Crystal record: AgGa4AlS8 (P-42m)

This crystal was derived from AgIn4AlSe8 (P-42m; itself a constructed crystal) by replacing In by Ga, then replacing Se by S.

How was it computed?
Our DFT code relaxed the cell in HSE06, with our DFT code's soft PAW datasets, plane waves to 420 eV, Gaussian smearing of 0.02 eV. A copy was also relaxed with r2SCAN (our DFT code), r2SCAN+SOC (our DFT code) and the machine-learned potential SevenNet-l3i5+D3(BJ).

Computing times, on virtual CPUs of a shared AMD EPYC server
Method | k-points | One run
HSE06 (our DFT code) | 5×5×3 | 62 s on 4 CPUs
r2SCAN (our DFT code) | 5×5×3 | 47 s on 1 CPU
r2SCAN+SOC (our DFT code) | 5×5×3 | 71 s on 2 CPUs
TM (VASP) | 5×5×3 | not given
SevenNet-l3i5+D3(BJ) | n/a | under 1 s on 1 CPU
One run is the wall time to compute the 14-atom cell from scratch, at fixed geometry with those k-points, plus any analysis of its bands, orbitals and charges, which differs between methods.

The formation energy's elemental references include the S8 molecule.

Where are the atoms?
data_AgGa4AlS8
_symmetry_space_group_name_H-M 'P-42m'
_symmetry_Int_Tables_number 111
_cell_length_a 5.215
_cell_length_b 5.215
_cell_length_c 11.388
_cell_angle_alpha 90
_cell_angle_beta 90
_cell_angle_gamma 90
loop_
_atom_site_label
_atom_site_fract_x
_atom_site_fract_y
_atom_site_fract_z
Al1 0.5 0.5 0.5
S1 0.2432 0.2432 0.3908
S2 0.2597 0.7403 0.1498
Ag1 0 0 0
Ga1 0 0.5 0.2628

Al has 4 S at 2.27 Å; Ga has 4 S at 2.25 to 2.35 Å; Ag has 4 S at 2.56 Å.

What does the calculation predict?
Property | HSE06 | r2SCAN | r2SCAN+SOC | SevenNet-l3i5+D3(BJ)
Band gap (eV) | 2.35 | 1.67 | 1.66 | n/a
Formation energy (eV/atom) | −0.816 | −0.852 | −0.852 | −0.777
Volume per atom (Å³) | 22.12 | 21.80 | 21.80 | 21.02
Bulk modulus (GPa) | n/a | n/a | n/a | 42
Harmonic-mean electron mass (m_e) | n/a | 0.260 | 0.260 | n/a
Harmonic-mean hole mass (m_e) | n/a | 1.20 | 1.30 | n/a
Shear modulus (GPa) | n/a | n/a | n/a | 21

In HSE06 the gap is indirect.

What is known of its stability?
At 0 K, HSE06 finds no imaginary vibration at the zone centre.